Relaxed structures from a DFT study of MoH adsorbed on Si-terminated tetragonal MoSi2(112)

They can include metastable forms and reference structures, such as a clean host or a free molecule. Learned potentials proposed many of the starting structures, and made any amorphous part.

A slab (HMo25Si60), relaxed in rev-vdW-DF2 with the first 48 atoms held:
86
Lattice="12.8556 0 0 -3.222 9.6417 0 0 0 22.5" pbc="T T F"
Si 3.178 3.18 6
Si 9.606 3.18 6
Si -0.039 6.394 6
Si 6.389 6.394 6
Si 3.172 9.608 6
Si 9.6 9.608 6
Si 5.609 2.397 6.673
Si 12.036 2.397 6.673
Si 2.392 5.611 6.673
Si 8.82 5.611 6.673
Si -0.825 8.825 6.673
Si 5.603 8.825 6.673
Mo 1.581 1.583 7.321
Mo 8.009 1.583 7.321
Mo 4.793 4.797 7.321
Mo 11.22 4.797 7.321
Mo 1.576 8.011 7.321
Mo 8.004 8.011 7.321
Si 3.982 0.769 7.968
Si 10.41 0.769 7.968
Si 0.765 3.983 7.968
Si 7.193 3.983 7.968
Si 3.977 7.197 7.968
Si 10.404 7.197 7.968
Si 3.196 3.199 8.641
Si 9.624 3.199 8.641
Si -0.02 6.413 8.641
Si 6.407 6.413 8.641
Si 3.191 9.627 8.641
Si 9.619 9.627 8.641
Mo 5.597 2.385 9.289
Mo 12.024 2.385 9.289
Mo 2.38 5.599 9.289
Mo 8.808 5.599 9.289
Mo -0.836 8.813 9.289
Mo 5.591 8.813 9.289
Si 1.57 1.571 9.937
Si 7.997 1.571 9.937
Si 4.781 4.785 9.937
Si 11.209 4.785 9.937
Si 1.564 7.999 9.937
Si 7.992 7.999 9.937
Si 4 0.787 10.609
Si 10.428 0.787 10.609
Si 0.784 4.001 10.609
Si 7.212 4.001 10.609
Si 3.995 7.215 10.609
Si 10.423 7.215 10.609
Mo 9.615 3.186 11.236
Mo 3.201 3.181 11.258
Mo -0.034 6.402 11.302
Mo 6.407 6.409 11.283
Mo 3.182 9.614 11.261
Mo 9.606 9.632 11.258
Si 5.604 2.401 11.845
Si 8.823 5.611 11.845
Si -0.85 8.844 11.849
Si 12.053 2.385 11.878
Si 2.383 5.6 11.855
Si 5.603 8.829 11.851
Si 11.222 4.778 12.566
Si 8.012 1.563 12.709
Si 4.796 4.783 12.744
Si 1.596 8.003 12.693
Si 8.024 8.007 12.736
Si 1.575 1.57 12.78
Mo 4.033 0.799 13.169
Mo 10.447 0.806 13.171
Mo 0.827 3.998 13.174
Mo 7.229 4.013 13.175
Mo 4.007 7.237 13.17
Mo 10.427 7.231 13.168
Si 9.598 3.163 13.834
Si 3.217 3.149 13.855
Si 6.416 6.385 13.877
Si 3.208 9.575 13.86
Si 9.641 9.604 13.858
Si -0.062 6.282 14.005
Si 5.824 2.307 14.318
Si 2.589 5.535 14.321
Si -0.583 8.693 14.287
Si 5.756 8.801 14.332
Si 12.009 2.508 14.402
Si 8.932 5.567 14.378
Mo 11.1 4.767 15.043
H 9.531 5.256 15.988

A slab (HMo25Si60), relaxed in rev-vdW-DF2 with the first 48 atoms held:
86
Lattice="12.8556 0 0 -3.222 9.6417 0 0 0 22.5" pbc="T T F"
Si 3.178 3.18 6
Si 9.606 3.18 6
Si -0.039 6.394 6
Si 6.389 6.394 6
Si 3.172 9.608 6
Si 9.6 9.608 6
Si 5.609 2.397 6.673
Si 12.036 2.397 6.673
Si 2.392 5.611 6.673
Si 8.82 5.611 6.673
Si -0.825 8.825 6.673
Si 5.603 8.825 6.673
Mo 1.581 1.583 7.321
Mo 8.009 1.583 7.321
Mo 4.793 4.797 7.321
Mo 11.22 4.797 7.321
Mo 1.576 8.011 7.321
Mo 8.004 8.011 7.321
Si 3.982 0.769 7.968
Si 10.41 0.769 7.968
Si 0.765 3.983 7.968
Si 7.193 3.983 7.968
Si 3.977 7.197 7.968
Si 10.404 7.197 7.968
Si 3.196 3.199 8.641
Si 9.624 3.199 8.641
Si -0.02 6.413 8.641
Si 6.407 6.413 8.641
Si 3.191 9.627 8.641
Si 9.619 9.627 8.641
Mo 5.597 2.385 9.289
Mo 12.024 2.385 9.289
Mo 2.38 5.599 9.289
Mo 8.808 5.599 9.289
Mo -0.836 8.813 9.289
Mo 5.591 8.813 9.289
Si 1.57 1.571 9.937
Si 7.997 1.571 9.937
Si 4.781 4.785 9.937
Si 11.209 4.785 9.937
Si 1.564 7.999 9.937
Si 7.992 7.999 9.937
Si 4 0.787 10.609
Si 10.428 0.787 10.609
Si 0.784 4.001 10.609
Si 7.212 4.001 10.609
Si 3.995 7.215 10.609
Si 10.423 7.215 10.609
Mo 9.61 9.618 11.243
Mo 3.184 3.188 11.284
Mo 9.624 3.192 11.268
Mo -0.028 6.418 11.263
Mo 6.397 6.402 11.258
Mo 3.191 9.615 11.26
Si 8.826 5.613 11.846
Si 5.606 8.831 11.845
Si 5.598 2.387 11.854
Si 12.036 2.398 11.876
Si 2.369 5.619 11.852
Si -0.818 8.816 11.877
Si 1.576 1.577 12.558
Si 8.005 1.582 12.748
Si 4.81 4.8 12.679
Si 8.003 7.995 12.727
Si 11.24 4.776 12.763
Si 1.571 8.017 12.761
Mo 4.013 0.811 13.179
Mo 10.434 0.803 13.172
Mo 0.81 4.005 13.177
Mo 7.223 4.027 13.165
Mo 4.025 7.239 13.164
Mo 10.438 7.215 13.162
Si 9.631 3.176 13.863
Si -0.001 6.398 13.859
Si 6.412 6.38 13.858
Si 3.188 9.62 13.854
Si 9.578 9.569 13.86
Si 3.188 3.129 14.166
Si 5.687 2.433 14.315
Si 2.618 5.524 14.289
Si 8.92 5.619 14.327
Si 5.752 8.783 14.324
Si -0.7 2.335 14.402
Si -0.866 8.905 14.401
Mo 1.582 1.55 15.032
H 2.737 2.71 15.868

A slab (HMo25Si60), relaxed in rev-vdW-DF2 with the first 48 atoms held:
86
Lattice="12.8556 0 0 -3.222 9.6417 0 0 0 22.5" pbc="T T F"
Si 3.178 3.18 6
Si 9.606 3.18 6
Si -0.039 6.394 6
Si 6.389 6.394 6
Si 3.172 9.608 6
Si 9.6 9.608 6
Si 5.609 2.397 6.673
Si 12.036 2.397 6.673
Si 2.392 5.611 6.673
Si 8.82 5.611 6.673
Si -0.825 8.825 6.673
Si 5.603 8.825 6.673
Mo 1.581 1.583 7.321
Mo 8.009 1.583 7.321
Mo 4.793 4.797 7.321
Mo 11.22 4.797 7.321
Mo 1.576 8.011 7.321
Mo 8.004 8.011 7.321
Si 3.982 0.769 7.968
Si 10.41 0.769 7.968
Si 0.765 3.983 7.968
Si 7.193 3.983 7.968
Si 3.977 7.197 7.968
Si 10.404 7.197 7.968
Si 3.196 3.199 8.641
Si 9.624 3.199 8.641
Si -0.02 6.413 8.641
Si 6.407 6.413 8.641
Si 3.191 9.627 8.641
Si 9.619 9.627 8.641
Mo 5.597 2.385 9.289
Mo 12.024 2.385 9.289
Mo 2.38 5.599 9.289
Mo 8.808 5.599 9.289
Mo -0.836 8.813 9.289
Mo 5.591 8.813 9.289
Si 1.57 1.571 9.937
Si 7.997 1.571 9.937
Si 4.781 4.785 9.937
Si 11.209 4.785 9.937
Si 1.564 7.999 9.937
Si 7.992 7.999 9.937
Si 4 0.787 10.609
Si 10.428 0.787 10.609
Si 0.784 4.001 10.609
Si 7.212 4.001 10.609
Si 3.995 7.215 10.609
Si 10.423 7.215 10.609
Mo 9.61 9.618 11.229
Mo 3.189 3.19 11.294
Mo 9.624 3.194 11.274
Mo -0.031 6.42 11.265
Mo 6.399 6.404 11.257
Mo 3.193 9.613 11.256
Si 8.825 5.613 11.848
Si 5.603 8.831 11.847
Si 5.599 2.384 11.851
Si 12.033 2.398 11.882
Si 2.371 5.615 11.852
Si -0.819 8.815 11.883
Si 1.568 1.568 12.551
Si 4.794 4.789 12.717
Si 8.001 7.997 12.72
Si 8.007 1.577 12.756
Si 11.238 4.783 12.755
Si 1.57 8.017 12.754
Mo 4.017 0.798 13.178
Mo 10.445 0.797 13.169
Mo 0.801 4.01 13.18
Mo 7.226 4.028 13.166
Mo 4.023 7.238 13.165
Mo 10.431 7.229 13.165
Si 9.598 9.598 13.843
Si 9.635 3.181 13.865
Si -0.009 6.409 13.861
Si 6.404 6.375 13.855
Si 3.192 9.609 13.854
Si 3.176 3.138 14.039
Si 5.697 2.421 14.311
Si 2.576 5.557 14.301
Si 8.907 5.644 14.328
Si 5.78 8.772 14.325
Si -0.711 2.344 14.429
Si -0.871 8.912 14.43
Mo 1.522 1.51 15.046
H 0.685 0.707 16.37
